Relaxed surfaces of BF7S (I23)

Miller indices refer to the conventional cell with roughly a = 12.0 Å. A slab's termination, or an adsorbate's site, needn't be the most stable one. Unless it was free, the lattice is the bulk crystal's, which may come from another functional.

A (110) slab (8 B, 56 F and 8 S atoms), relaxed in r2SCAN+rVV10:
72
Lattice="10.5013 0 0 -3.5004 9.9007 0 0 0 29.3986" pbc="T T F"
F 5.537 7.831 6.813
F 1.425 0.52 6.854
F 0.041 2.278 7.299
F 6.007 9.867 7.76
B 5.999 8.448 7.92
S 0.946 1.313 8.08
F 2.16 2.258 8.132
F 7.328 8.06 8.229
F 6.876 0.212 9.102
F 5.2 8.164 9.058
F -0.949 9.714 9.094
F 8.666 2.07 9.582
F -1.328 6.804 9.561
F 0.316 2.781 9.901
F 7.05 6.045 9.963
B 3.068 0.002 10.403
B -1.011 2.877 10.397
F -1.434 4.172 10.401
S -2.541 7.191 10.41
F 0.931 9.896 10.392
S 4.147 9.889 10.405
F 2.567 1.232 10.889
F 3.379 8.646 10.859
F -0.943 8.87 11.222
F 6.866 0.998 11.252
F 9.48 2.332 11.702
F -2.06 6.541 11.711
F 5.98 7.583 11.806
F 5.186 9.574 12.603
S 0.964 1.348 12.745
F 1.434 2.802 12.655
B 5.994 8.456 12.918
F 7.322 8.917 13.091
F 2.177 0.815 13.512
F 0.049 1.531 13.958
F 5.544 7.827 14.042
F 2.031 2.886 15.357
F 4.927 5.506 15.44
F 3.543 7.274 15.887
F 2.466 4.925 16.307
B 2.474 3.519 16.481
S 4.45 6.308 16.653
F 5.665 7.237 16.743
F 3.798 3.13 16.795
F 1.655 3.215 17.593
F 6.039 4.765 17.696
F -0.147 5.189 17.687
F 5.653 1.855 18.147
F 1.677 7.018 18.177
F 3.525 1.117 18.54
F 3.806 7.781 18.509
S 4.441 2.255 18.994
S 0.626 4.951 18.988
B 6.55 4.956 19.001
F 7.912 4.989 18.997
B 2.48 7.844 18.995
F 2.018 9.126 19.006
F -0.151 3.712 19.436
F 6.017 6.175 19.498
F 6.064 3.911 19.817
F -0.143 5.966 19.837
F 4.909 1.603 20.296
F 2.463 2.673 20.341
F 2.473 7.294 20.304
F 1.656 4.645 21.169
S 4.423 6.28 21.318
F 4.91 7.739 21.267
B 2.465 3.521 21.478
F 3.8 4.002 21.639
F 5.635 5.748 22.099
F 3.516 6.468 22.545
F 2.037 2.88 22.585

A (211) slab (12 B, 84 F and 12 S atoms), relaxed in r2SCAN+rVV10 with the first 67 atoms held:
108
Lattice="10.5013 0 0 0 17.1485 0 0 0 31.5143" pbc="T T F"
F 10.365 1.301 10.873
F 4.929 3.554 11.192
F 5.667 14.046 11.452
F 10.365 16.299 11.654
F 7.042 9.026 11.75
F 6.052 16.66 11.87
S 4.455 2.338 11.993
S 4.455 14.81 11.993
F 8.43 7.273 12.241
F 3.542 13.595 12.173
F 9.167 9.424 12.502
F 1.673 0.819 12.703
F 5.667 2.252 12.924
S 7.955 8.574 12.893
F 3.542 3.102 12.955
F 2.47 15.842 12.985
F 5.971 7.199 13.29
F 4.929 14.896 13.445
B 2.48 0 13.528
F 3.807 0.488 13.457
F 5.526 4.962 13.508
F 5.526 12.186 13.508
F 7.307 10.768 13.763
F 5.173 9.949 13.854
B 5.981 6.076 14.15
B 5.981 11.073 14.15
F 3.364 8.123 14.351
F 7.307 5.893 14.608
F 9.552 7.756 14.557
F 2.026 0 14.814
F 5.173 6.381 15.272
F 9.552 9.881 15.402
F 0.924 8.574 15.593
S 4.137 8.574 15.593
B 10.061 8.574 15.593
F 5.971 11.256 15.554
F 3.364 9.875 15.823
F 8.43 12.128 16.142
F 9.167 5.472 16.403
F 3.364 7.725 16.605
F 0.041 0.451 16.701
F 9.552 8.086 16.82
S 7.955 6.236 16.943
S 7.955 10.912 16.943
F 7.042 5.021 17.123
F 1.429 15.847 17.191
F 2.166 0.85 17.452
F 5.173 9.393 17.653
S 0.955 0 17.844
F 5.971 7.267 17.935
F 9.167 10.827 17.875
F 7.042 11.676 17.905
F 9.471 15.774 18.241
F 8.43 6.322 18.396
F 7.307 9.062 18.408
F 9.027 3.612 18.458
B 5.981 8.574 18.478
F 9.027 13.536 18.458
F 0.306 2.193 18.713
F 8.674 1.375 18.804
B 9.481 2.499 19.101
B 9.481 14.65 19.101
F 6.865 16.697 19.302
F 2.551 16.33 19.507
F 0.306 14.467 19.559
F 5.526 8.574 19.764
F 8.674 14.955 20.222
F 3.516 0.445 6.821
F 4.903 15.846 7.299
F 5.639 0.836 7.552
S 4.423 17.142 7.976
F 2.485 15.794 8.356
F 2.064 3.608 8.567
F 2.04 13.552 8.558
F 3.816 2.148 8.827
F 1.665 1.375 8.913
B 2.485 2.495 9.206
B 2.485 14.649 9.207
F 10.364 16.696 9.4
F 6.04 16.335 9.605
F 3.815 14.481 9.675
F 1.677 14.964 10.329
F 6.066 1.31 10.456
S 0.638 0 10.639
B 6.562 -0.001 10.643
F 2.485 2.665 10.616
F 7.925 17.131 10.637
F 2.524 1.298 20.373
S 7.637 0.001 20.543
F 9.473 2.682 20.507
B 3.052 17.143 20.548
F 4.413 0.014 20.552
F 6.863 1.302 20.772
F 1.412 3.555 21.096
F 2.146 14.03 21.356
F 6.864 16.301 21.556
F 2.547 16.636 21.773
S 0.93 2.325 21.884
S 0.936 14.824 21.875
F 0.022 13.603 22.063
F 8.681 0.821 22.592
F 2.147 2.263 22.822
F 9.507 15.851 22.837
F 0.026 3.104 22.851
F 0.326 0.51 23.317
F 1.412 14.889 23.334
B 9.497 0.006 23.414
F 9.069 17.128 24.692

A (321) slab (16 B, 112 F and 16 S atoms), relaxed in r2SCAN+rVV10 with the first 99 atoms held:
144
Lattice="10.5013 0 0 -3.5004 26.1948 0 0 0 31.1062" pbc="T T F"
F 2.026 9.944 10.998
F 6.865 23.687 10.96
F -1.03 25.093 10.956
S 4.455 13.608 11.078
F 2.47 12.183 11.208
F 0.041 18.674 11.319
F 6.865 21.427 11.321
S 0.955 19.902 11.372
F 2.551 21.741 11.601
F 1.429 25.838 11.699
B 2.48 10.916 11.84
F 3.807 10.65 12.255
F 1.673 14.776 12.281
F 3.807 15.597 12.346
S 0.955 24.494 12.256
F -0.136 12.889 12.424
F 2.026 17.039 12.364
F -1.03 20.727 12.541
F 6.052 12.489 12.557
F -1.828 22.867 12.666
B 2.48 15.824 12.784
F 1.429 19.711 12.815
F 1.673 11.004 12.999
F 2.166 24.233 13.154
F 7.042 4.912 13.282
B -1.02 21.907 13.321
F 0.306 22.4 13.344
F 0.041 25.062 13.345
F 8.43 3.098 13.432
S 0.637 13.097 13.729
B 6.561 13.097 13.729
F 7.924 13.097 13.729
F 6.052 14.417 13.788
F 5.667 9.898 13.938
F 9.167 5.161 14.094
F 5.526 0.589 14.239
F -0.136 14.332 14.201
F 2.47 15.738 14.197
S 7.955 4.252 14.318
F 5.971 2.827 14.449
F 3.542 9.319 14.56
S 4.455 10.546 14.613
F -0.136 12.072 14.562
F -1.475 21.664 14.584
F 6.052 12.386 14.842
F 4.929 16.483 14.94
B 5.981 1.561 15.081
F 7.307 1.295 15.496
F 5.173 5.421 15.522
S 4.455 15.138 15.496
F 7.307 6.242 15.587
F 5.526 7.683 15.604
F 3.364 3.534 15.665
F 9.552 3.134 15.797
F 2.47 11.372 15.782
F 1.673 13.512 15.907
B 5.981 6.468 16.025
F 4.929 10.356 16.055
F 5.173 1.649 16.24
F 5.667 14.878 16.395
F 7.042 21.751 16.522
B 2.48 12.552 16.562
F 3.807 13.045 16.585
F 3.542 15.707 16.586
F -2.071 19.937 16.673
B -0.44 3.742 16.97
F 0.924 3.742 16.97
S 4.137 3.742 16.97
F 9.552 5.061 17.029
F 9.167 0.543 17.179
F -1.334 22 17.335
F 3.364 4.976 17.441
F 5.971 6.383 17.438
F 5.526 17.429 17.48
S -2.546 21.092 17.559
F 5.971 19.667 17.689
F 3.364 2.717 17.803
F 2.026 12.309 17.825
F 3.542 26.158 17.801
S 7.955 1.191 17.853
F 9.552 3.031 18.082
F 8.43 7.128 18.181
B 5.981 18.401 18.322
S 7.955 5.783 18.737
F 7.307 18.134 18.737
F 5.173 22.26 18.763
F 7.307 23.081 18.828
F 5.526 24.523 18.845
F 3.364 20.373 18.906
F 5.971 2.016 19.022
F -0.949 19.974 19.038
F 5.173 4.157 19.147
F 8.43 1.001 19.296
B 5.981 23.308 19.266
F 5.173 18.488 19.481
F 9.167 5.523 19.636
B 5.981 3.197 19.803
F 7.307 3.69 19.826
F 7.042 6.351 19.826
F 0.01 23.62 6.82
F 1.4 21.816 6.955
F 2.134 23.867 7.613
F -1.462 19.319 7.76
S 0.918 22.957 7.867
F -1.016 21.558 7.986
B -1.015 20.272 8.606
F 0.315 20.018 9.032
F -1.838 24.128 9.045
F 2.057 0.192 9.108
F 0.311 24.908 9.113
F 6.861 22.243 9.182
F 2.538 21.856 9.316
B -1.024 25.178 9.54
F -1.822 20.37 9.767
F 3.551 14.268 10.028
F 4.936 12.461 10.179
F 4.423 22.441 10.48
S -2.864 22.453 10.484
B 3.06 22.454 10.489
F 2.563 23.777 10.557
F 2.168 19.253 10.7
F 5.668 14.519 10.837
B -0.447 20.575 20.213
F 0.914 20.595 20.219
S 4.137 20.584 20.21
F -0.974 21.89 20.287
F -1.355 17.365 20.422
F 3.363 21.818 20.68
F 5.974 23.223 20.682
F 7.02 16.815 21.034
F 3.364 19.56 21.045
F 5.531 2.957 21.059
S 7.935 18.048 21.08
F -0.951 19.847 21.32
F -2.084 23.968 21.424
S -2.567 22.613 21.966
F 6.005 18.879 22.217
F 5.185 21.009 22.37
F -2.091 17.839 22.526
F -1.35 22.374 22.874
B 5.995 20.051 23.028
F 7.327 20.561 23.033
F 7.032 23.197 23.063
F 5.56 19.788 24.276

A (310) slab (12 B, 84 F and 12 S atoms), relaxed in r2SCAN+rVV10:
108
Lattice="12.1259 0 0 -6.0629 19.1727 0 0 0 27.982" pbc="T T F"
F 1.906 7.482 6.792
F 9.577 6.113 6.925
F 1.282 5.356 7.332
F -0.597 7.224 7.392
F -1.902 9.879 7.6
B -1.756 6.579 7.912
S 1.638 6.661 8.063
F 0.602 9.725 8.231
F 3.109 6.293 8.318
F 2.552 10.894 8.539
F 9.692 7.535 8.721
F -1.31 5.544 8.771
B 1.759 9.922 9.037
F 2.44 8.673 9.1
S -1.633 9.763 9.109
F -1.279 11.245 9.317
F -3.105 9.901 9.536
F 1.328 5.151 9.932
F 1.311 10.222 10.348
F 1.885 18.932 10.638
F 9.008 5.458 10.743
F -2.508 17.546 10.758
F -1.27 4.125 10.959
B 1.774 5.446 11.246
S -1.657 5.59 11.18
F 2.498 6.659 11.193
F 1.245 16.815 11.204
F -0.596 18.706 11.271
F 4.133 2.18 11.425
F -1.327 9.83 11.514
F 9.634 7.862 11.603
F 2.543 4.433 11.737
B -1.762 18.043 11.766
S 1.617 18.124 11.918
F 6.699 2.049 12.047
F 3.123 9.091 11.96
F 0.631 5.656 12.052
S 1.663 8.723 12.235
F 3.089 17.748 12.164
F 8.646 3.21 12.381
B -1.771 8.797 12.38
F -2.478 18.989 12.541
F -1.314 17.023 12.645
F 10.216 5.481 12.686
F 8.521 0.99 12.933
S 4.39 2.082 12.932
B 7.834 2.229 12.865
F -0.628 8.146 12.897
F 1.28 10.022 12.948
F 4.765 3.553 13.141
F 2.931 2.204 13.374
F -2.544 9.304 13.382
F 1.919 7.896 13.498
F 1.322 16.632 13.808
F 7.385 2.54 14.174
F 7.982 11.277 14.484
F 3.519 9.868 14.6
F -3.132 16.969 14.608
F -1.298 15.62 14.841
F 7.343 9.15 15.034
F 2.459 18.183 15.049
F 5.435 11.027 15.086
B 1.771 16.944 15.117
S -1.673 17.09 15.05
F 4.749 2.149 15.337
F 4.153 13.692 15.296
F 3.585 0.183 15.441
B 4.292 10.375 15.602
F 2.583 15.962 15.601
S 7.726 10.45 15.747
F 9.152 1.425 15.818
F 6.694 13.517 15.93
F 0.636 17.123 15.935
F -2.94 10.082 16.022
S 7.68 1.049 16.064
B 4.301 1.129 16.216
F -3.52 14.739 16.245
F 3.571 11.311 16.379
F 4.736 9.343 16.468
F -1.929 16.993 16.557
F 5.467 0.466 16.711
B -4.289 13.727 16.736
F 7.308 2.358 16.778
F -3.565 12.513 16.789
S 4.406 13.583 16.802
F 4.793 15.047 17.023
F 3.555 1.626 17.224
F 2.945 13.714 17.239
F 7.947 0.241 17.344
F 7.374 8.951 17.634
F 7.391 14.022 18.05
F 2.958 9.272 18.447
F 4.784 7.928 18.665
B 7.822 9.25 18.945
S 4.43 9.409 18.873
F 8.503 10.5 18.882
F 4.753 13.629 19.211
F 3.629 11.638 19.261
F 8.615 8.278 19.443
F -2.954 12.88 19.664
F 6.665 9.448 19.751
S 7.701 12.511 19.919
B 4.307 12.594 20.07
F 4.161 9.294 20.382
F 5.466 11.949 20.59
F 7.345 13.816 20.65
F 3.514 13.06 21.057
F 7.969 11.69 21.19

A (301) slab (12 B, 84 F and 12 S atoms), relaxed in r2SCAN+rVV10:
108
Lattice="12.1259 0 0 6.0629 19.1727 0 0 0 28.3858" pbc="T T F"
F 10.868 6.89 6.783
F 2.537 6.104 7.122
F 13.456 7.924 7.825
F 13.401 10.5 8.016
F 10.231 5.163 8.126
B 13.899 6.602 8.116
F 9.023 7.095 8.107
F 10.808 9.052 8.197
F 12.733 5.811 8.328
S 10.494 6.673 8.257
F 9.603 10.924 8.75
F 3.117 9.529 8.948
B 10.364 9.921 9.234
F 2.473 6.655 9.348
S 13.77 9.774 9.319
F 11.527 10.415 9.89
F 14.032 11.05 10.135
F 9.659 9.126 10.174
F 1.914 4.327 10.546
F 9.656 6.236 10.491
F 10.875 18.323 10.643
F 11.495 4.909 10.79
F 14.629 17.519 10.976
B 10.357 5.444 11.437
S 13.779 5.588 11.374
F 14.6 8.754 11.358
F 7.374 0.182 11.663
F 3.113 5.861 11.748
F 7.347 2.787 11.827
F 9.559 4.455 11.929
F 4.739 1.352 12.043
F 10.231 16.611 12.009
B 13.88 18.043 11.969
F 9.029 18.545 11.962
S 10.501 18.12 12.119
F 12.712 17.254 12.207
S 10.468 8.729 12.434
F 12.757 9.623 12.397
F 3.473 3.193 12.55
F 10.805 6.301 12.468
F 10.208 10.233 12.545
F 9.009 8.284 12.555
B 13.892 8.803 12.587
F 13.396 4.874 12.674
F 9.184 1.807 12.776
F 13.441 7.495 12.878
S 7.725 2.089 13.137
B 4.285 2.227 13.063
F 14.592 18.108 13.193
F 14.686 9.284 13.585
F 5.416 2.785 13.692
F 7.98 3.364 13.947
F 10.845 8.503 13.901
F 3.594 1.442 14.023
F 14.043 15.809 14.439
F 9.657 17.73 14.363
F 4.782 10.67 14.485
F 11.479 16.388 14.693
F 8.623 9.889 14.801
F 8.529 1.065 15.192
S 13.787 17.083 15.249
B 10.348 16.946 15.323
F 7.379 11.678 15.508
F 15.247 17.365 15.61
F 7.333 14.299 15.712
F 4.145 8.939 15.841
B 7.829 10.37 15.799
F 15.072 10.889 15.831
F 9.536 15.979 15.836
F 4.742 12.872 15.917
F 6.694 9.55 15.989
S 4.405 10.443 15.952
F 6.649 1.919 16.178
S 4.438 1.052 16.267
F 10.801 17.821 16.342
F 2.966 0.628 16.424
B 7.817 1.13 16.416
F 4.168 2.561 16.376
F 15.622 14.718 16.456
F 9.176 13.312 16.637
F 13.41 16.385 16.559
F 13.436 18.99 16.723
B 16.42 13.728 16.949
F 8.537 10.419 17.028
S 7.716 13.585 17.011
F 8.566 1.654 17.41
F 5.432 14.263 17.596
F 4.812 0.85 17.743
F 7.976 14.845 17.84
F 15.719 12.937 17.895
F 3.596 10.047 18.212
F 7.969 8.122 18.25
F 5.464 8.757 18.496
F 8.536 12.517 19.038
S 7.707 9.399 19.067
B 4.301 9.252 19.151
F 9.179 9.644 19.438
F 3.54 8.249 19.636
S 4.431 12.5 20.128
F 6.67 13.362 20.058
F 4.745 10.121 20.188
F 15.086 12.078 20.278
B 7.836 12.571 20.27
F 16.294 14.01 20.259
F 7.338 8.673 20.37
F 7.393 11.249 20.561
F 8.6 13.068 21.264
F 4.805 12.283 21.603

A (100) slab (8 B, 56 F and 8 S atoms), relaxed in r2SCAN+rVV10:
72
Lattice="12.1259 0 0 0 12.1259 0 0 0 25.89" pbc="T T F"
F 1.292 1.89 6.786
F 10.834 10.236 6.786
F 10.805 0.61 7.432
F 9.621 2.574 7.363
F 2.505 9.552 7.363
F 1.321 11.516 7.432
F 3.128 1.253 7.98
F 8.998 10.873 7.98
B 10.378 1.771 8.138
B 1.747 10.355 8.138
S 1.66 1.621 8.253
S 10.466 10.505 8.253
F 11.552 2.436 8.593
F 1.938 3.09 8.612
F 10.188 9.036 8.612
F 0.573 9.69 8.593
F 9.676 1.327 9.288
F 2.45 10.799 9.288
F 2.488 1.314 10.513
F 9.638 10.812 10.513
F 0.662 2.495 11.224
F 10.243 3.14 11.175
F 1.883 8.986 11.175
F 11.464 9.631 11.224
S 10.493 1.678 11.551
S 1.633 10.448 11.551
B 1.786 1.76 11.663
B 10.339 10.366 11.663
F 9.031 1.306 11.812
F 3.095 10.82 11.812
F 1.317 0.618 12.353
F 10.809 11.508 12.353
F 2.592 2.519 12.46
F 9.534 9.607 12.46
F 4.812 4.133 12.877
F 7.314 7.993 12.877
F 10.874 1.93 13.013
F 1.251 10.196 13.013
F 8.655 3.544 13.43
F 3.471 8.582 13.43
F 7.38 5.445 13.537
F 4.746 6.68 13.537
F 2.968 4.757 14.078
F 9.158 7.369 14.078
B 7.849 4.303 14.227
B 4.277 7.822 14.227
S 4.43 4.385 14.339
S 7.696 7.741 14.339
F 4.18 2.923 14.715
F 6.725 3.568 14.666
F 5.401 8.558 14.666
F 7.946 9.203 14.715
F 8.551 4.749 15.377
F 3.575 7.377 15.377
F 3.613 4.736 16.602
F 8.513 7.39 16.602
F 8 2.973 17.278
F 5.489 3.627 17.297
F 6.636 8.499 17.297
F 4.125 9.153 17.278
S 7.723 4.442 17.637
S 4.403 7.683 17.637
B 4.316 4.292 17.752
B 7.81 7.834 17.752
F 9.191 4.81 17.91
F 2.935 7.316 17.91
F 3.558 3.489 18.527
F 4.742 5.453 18.458
F 7.384 6.673 18.458
F 8.568 8.637 18.527
F 7.355 4.173 19.104
F 4.771 7.953 19.104

A (111) slab (12 B, 84 F and 12 S atoms), relaxed in r2SCAN+rVV10 with the first 65 atoms held:
108
Lattice="17.1485 0 0 8.5743 14.8511 0 0 0 28.6615" pbc="T T F"
S 8.574 4.95 11.074
S 2.338 1.35 11.391
S 14.81 1.35 11.391
S 8.574 12.151 11.391
F 3.554 0.549 11.866
F 14.896 2.803 11.866
F 7.273 11.499 11.866
F 9.949 3.211 12.11
F 6.381 4.629 12.11
F 9.393 7.01 12.11
F 4.962 2.865 12.462
F 12.186 2.865 12.462
F 8.574 9.121 12.462
F 14.046 0.81 12.603
F 2.252 2.282 12.603
F 9.424 11.76 12.603
F 7.199 2.648 12.907
B 6.076 3.508 12.917
B 11.073 3.508 12.917
F 11.256 4.911 12.907
F 7.267 7.292 12.907
B 8.574 7.835 12.917
F 16.66 1.227 12.988
F 24.904 13.815 12.988
F 9.881 14.66 12.988
B 0 0 13.497
F 16.697 8.659 13.801
F 18.45 10.131 13.801
F 16.299 10.913 13.801
F 9.026 1.108 13.979
F 5.021 6.481 13.979
F 11.676 7.263 13.979
F 10.768 3.12 14.244
F 5.893 3.966 14.244
F 9.062 7.765 14.244
S 17.149 9.901 14.574
F 0 0 14.861
S 8.574 2.251 14.892
S 6.236 6.3 14.892
S 10.912 6.3 14.892
F 7.273 1.598 15.366
F 12.128 5.5 15.366
F 6.322 7.753 15.366
F 18.523 8.162 15.61
F 14.955 9.58 15.61
F 17.967 11.961 15.61
F 13.536 7.815 15.963
F 20.761 7.815 15.963
F 17.149 14.072 15.963
F 9.424 1.859 16.103
F 5.472 5.76 16.103
F 10.827 7.232 16.103
F 15.774 7.598 16.407
B 14.65 8.458 16.418
B 19.647 8.458 16.418
F 19.83 9.861 16.407
F 15.842 12.243 16.407
B 17.149 12.786 16.418
F 7.756 3.914 16.489
F 9.881 4.76 16.489
F 8.086 6.177 16.489
B 8.574 4.95 16.997
F 17.6 6.058 17.479
F 13.595 11.431 17.479
F 20.251 12.213 17.479
F 1.295 0.229 6.827
F 16.303 1.007 6.827
F 8.125 13.615 6.827
S 0 0 7.625
F 17.958 2.031 8.621
F 9.929 13.135 8.621
F 23.559 14.536 8.621
F 17.163 4.158 8.957
F 12.168 12.76 8.957
F 22.115 12.784 8.957
F 15.837 2.344 9.42
B 17.147 2.888 9.421
F 24.349 12.543 9.42
B 11.076 13.408 9.421
B 23.222 13.406 9.421
F 11.26 14.815 9.42
F 8.126 3.712 10.286
F 9.871 5.181 10.286
F 7.726 5.958 10.286
F 13.591 1.533 10.482
F 3.106 2.315 10.482
F 9.026 11.004 10.482
F 17.64 2.809 10.749
F 10.761 13.021 10.749
F 23.044 13.873 10.749
F 19.335 8.072 17.745
F 14.472 8.922 17.745
F 17.639 12.708 17.745
F 8.574 4.95 18.353
S 17.151 7.218 18.379
S 14.824 11.24 18.379
S 19.471 11.244 18.379
F 15.855 6.549 18.859
F 20.698 10.456 18.859
F 14.892 12.697 18.859
F 17.998 6.811 19.593
F 14.048 10.709 19.593
F 19.399 12.181 19.593
F 16.344 8.853 19.937
F 18.458 9.728 19.937
F 16.643 11.121 19.937
B 17.149 9.901 20.467
F 17.149 9.901 21.814
